Relaxed surfaces of PrS3SnNa (P3m1)

Miller indices refer to the conventional cell with roughly a = 4.1 Å, c = 10.0 Å. A slab's termination, or an adsorbate's site, needn't be the most stable one. Unless it was free, the lattice is the bulk crystal's, which may come from another functional.

A (01-13) slab (5 Na, 5 Pr, 15 S and 5 Sn atoms), relaxed in r2SCAN+rVV10 with the first 12 atoms held:
30
Lattice="4.1045 0 0 -2.0522 14.7972 0 0 0 27.1359" pbc="T T F"
Na 0 13.331 11.322
S 2.052 11.275 11.75
Sn 0 9.426 11.963
S 2.052 7.065 12.709
Pr 0 5.101 13.041
S 2.052 3.144 13.366
Na 0 1.095 13.787
S 0 13.837 14.214
Sn 2.052 11.988 14.427
S 0 9.626 15.173
Pr 2.052 7.663 15.505
S 0 5.705 15.831
S 2.052 1.688 7.836
Pr 2.052 14.612 8.259
S 0 12.698 8.481
Na 2.052 10.85 8.9
S 0 8.662 9.497
Sn 2.052 6.843 9.829
S 0 4.619 10.296
Pr 2.052 2.57 10.408
S 0 0.63 10.946
Na 2.052 3.577 16.119
S 0 1.526 16.566
Sn 0 14.427 16.84
S 2.052 12.157 17.538
Pr 0 10.281 17.836
S 2.052 8.303 18.285
Na 0 6.101 18.598
S 2.052 3.881 18.872
Sn 0 2.233 19.1

A (11-20) slab (5 Na, 5 Pr, 15 S and 5 Sn atoms), relaxed in r2SCAN+rVV10 with the first 6 atoms held:
30
Lattice="7.1091 0 0 0 10.2588 0 0 0 23.7689" pbc="T T F"
S 5.924 1.569 11.884
Sn 1.185 3.743 11.884
S 3.555 5.179 11.884
Na 5.924 6.912 11.884
S 1.185 8.635 11.884
Pr 3.555 10.227 11.884
S 1.193 8.658 7.802
S 5.657 1.569 7.859
Sn 1.545 3.8 7.91
Pr 3.47 10.204 7.858
S 3.622 5.161 8
Na 6.07 6.858 8.043
Pr 7.059 0.012 9.698
S 2.376 1.643 9.733
Sn 4.783 3.592 9.775
S 0.162 5.053 9.758
S 4.678 8.662 9.795
Na 2.381 6.906 9.861
Na 2.381 6.906 13.908
S 2.376 1.643 14.036
Sn 4.783 3.592 13.994
S 0.162 5.053 14.011
S 4.678 8.662 13.974
Pr 7.059 0.012 14.07
Na 6.07 6.858 15.726
S 3.622 5.161 15.769
S 5.657 1.569 15.91
Sn 1.545 3.8 15.859
Pr 3.47 10.204 15.911
S 1.193 8.658 15.967

A (01-13) slab (10 Na, 10 Pr, 30 S and 10 Sn atoms), relaxed in r2SCAN+rVV10 with the first 24 atoms held:
60
Lattice="8.2089 0 0 -2.0522 14.7972 0 0 0 27.8818" pbc="T T F"
S 2.052 1.941 11.631
S 6.157 1.941 11.631
Pr 2.052 14.775 11.963
Pr 6.157 14.775 11.963
S 0 12.818 12.288
S 4.104 12.818 12.288
Na 2.052 10.769 12.709
Na 6.157 10.769 12.709
S 0 8.714 13.136
S 4.104 8.714 13.136
Sn 2.052 6.865 13.349
Sn 6.157 6.865 13.349
S 0 4.503 14.095
S 4.104 4.503 14.095
Pr 2.052 2.539 14.427
Pr 6.157 2.539 14.427
S 0 0.582 14.753
S 4.104 0.582 14.753
Na 0 13.331 15.173
Na 4.104 13.331 15.173
S 2.052 11.275 15.601
S 6.157 11.275 15.601
Sn 0 9.426 15.814
Sn 4.104 9.426 15.814
Na 2.052 5.298 7.97
S 0.033 3.526 8.502
S 4.071 3.525 8.502
Sn 6.157 1.807 8.825
Sn 2.052 1.745 8.854
S 2.065 14.155 9.213
S 6.144 14.153 9.212
Pr 0.001 12.164 9.611
Pr 4.103 12.156 9.615
S 2.048 10.305 9.694
S 6.161 10.314 9.716
Na -0.021 8.415 10.331
Na 4.126 8.415 10.331
S 2.053 6.324 10.494
S 6.157 6.299 10.586
Sn -0.023 4.562 10.943
Sn 4.127 4.562 10.943
S 2.052 7.013 16.473
S 6.157 7 16.454
Pr 0.019 5.054 16.958
Pr 4.086 5.055 16.958
S 2.053 3.081 17.169
S 6.156 3.081 17.263
Na 0.031 0.93 17.553
Na 4.073 0.918 17.554
S -0.009 13.795 17.857
S 4.114 13.821 17.861
Sn 2.056 12.096 18.226
Sn 6.151 12.141 18.225
S 0.062 9.631 18.759
S 4.043 9.628 18.757
Pr 6.158 7.875 19.073
Pr 2.052 7.758 19.159
S -0.062 5.882 19.645
S 4.167 5.882 19.646
Na 6.157 4.074 19.972

A (01-12) slab (5 Na, 5 Pr, 15 S and 5 Sn atoms), relaxed in r2SCAN+rVV10 with the first 6 atoms held:
30
Lattice="4.1045 0 0 0 12.4813 0 0 0 27.5113" pbc="T T F"
Sn 0 8.476 13.623
S 2.052 2.04 13.758
Pr 0 4.023 13.826
S 2.052 10.331 13.779
Na 0 12.43 13.766
S 2.052 6.013 13.888
S 2.052 10.409 7.852
Na 0 8.398 8.005
S 2.052 1.816 8.063
Sn 0 4.356 8.092
Pr 0 12.263 8.074
S 2.052 6.168 8.159
S 0 3.946 10.78
Sn 2.052 6.517 10.812
S 0 8.307 10.844
S 0 12.431 10.83
Pr 2.052 1.91 10.875
Na 2.052 10.352 10.91
S 0 4.06 16.6
Na 2.052 1.917 16.726
Pr 2.052 6.025 16.794
S 0 8.016 16.854
Sn 2.052 10.496 16.865
S 0 12.337 16.956
S 2.052 1.991 19.466
Sn 0 0.294 19.616
Na 0 3.975 19.563
S 2.052 6.127 19.634
Pr 0 8.144 19.591
S 2.052 10.03 19.582

A (01-11) slab (10 Na, 10 Pr, 30 S and 10 Sn atoms), relaxed in r2SCAN+rVV10 with the first 30 atoms held:
60
Lattice="8.2089 0 0 -2.0522 10.8572 0 0 0 32.3533" pbc="T T F"
Na 2.052 9.247 12.34
Na 6.157 9.247 12.34
S 2.052 0.406 12.896
S 6.157 0.406 12.896
Pr 0 2.297 13.494
Pr 4.104 2.297 13.494
S 2.052 4.197 14.09
S 6.157 4.197 14.09
Sn 0 6.64 14.497
Sn 4.104 6.64 14.497
S 2.052 8.385 15.147
S 6.157 8.385 15.147
Na 0 10.41 15.699
Na 4.104 10.41 15.699
S 0 1.569 16.254
S 4.104 1.569 16.254
Pr 2.052 3.461 16.853
Pr 6.157 3.461 16.853
S 0 5.361 17.448
S 4.104 5.361 17.448
Sn 2.052 7.804 17.856
Sn 6.157 7.804 17.856
S 0 9.548 18.506
S 4.104 9.548 18.506
Na 0 0.717 19.058
Na 4.104 0.717 19.058
S 2.052 2.733 19.613
S 6.157 2.733 19.613
Pr 0 4.625 20.212
Pr 4.104 4.625 20.212
Sn 0 4.592 8.147
S 1.883 6.162 8.692
S 6.319 6.157 8.691
Na 4.112 8.085 9.056
Na -0.01 8.186 9.164
S 2.056 10.144 9.498
S 6.153 10.162 9.535
Pr 2.076 1.019 10.179
Pr 6.133 1.016 10.181
S 0.001 3.069 10.641
S 4.104 2.952 10.743
Sn 2.072 5.507 11.164
Sn 6.133 5.505 11.164
S 0 7.247 11.946
S 4.103 7.285 11.873
S 2.052 6.469 20.875
S 6.157 6.549 20.885
Sn -0.101 9.015 21.196
Sn 4.204 9.02 21.195
S 6.156 10.706 21.705
S 2.049 10.628 22.096
Na 2.002 1.848 22.335
Na 6.191 1.885 22.358
S 4.192 3.973 23.049
S -0.082 3.972 23.055
Pr 2.055 5.785 23.496
Pr 6.156 5.99 23.54
S 0.138 7.71 24.21
S 3.969 7.711 24.212
Sn 2.052 9.463 24.479

A (0001) slab (6 Na, 6 Pr, 18 S and 6 Sn atoms), relaxed in r2SCAN+rVV10 with the first 21 atoms held:
36
Lattice="7.1091 0 0 3.5546 6.1567 0 0 0 36.0776" pbc="T T F"
S 4.739 0 12.672
S 1.185 2.052 12.672
S 4.739 4.104 12.672
Pr 0 0 14.263
Pr 3.555 2.052 14.263
Pr 7.109 4.104 14.263
S 2.37 0 15.864
S 5.924 2.052 15.864
S 2.37 4.104 15.864
Sn 4.739 0 18.039
Sn 1.185 2.052 18.039
Sn 4.739 4.104 18.039
S 0 0 19.474
S 3.555 2.052 19.474
S 7.109 4.104 19.474
Na 2.37 0 21.208
Na 5.924 2.052 21.208
Na 2.37 4.104 21.208
S 4.739 0 22.931
S 1.185 2.052 22.931
S 4.739 4.104 22.931
Sn 4.739 0 7.919
Sn 1.185 2.052 7.919
S 6.945 0.284 9.249
S 3.391 1.768 9.249
S 7.437 4.104 9.249
Na 5.843 2.193 10.838
Na 2.533 4.104 10.838
Na 5.843 6.015 10.838
Pr 7.099 0.018 24.487
Pr 3.544 2.034 24.487
Pr 7.13 4.104 24.487
S 5.863 2.159 26.163
S 2.493 4.104 26.163
S 5.863 6.05 26.163
Sn 4.739 4.104 27.503
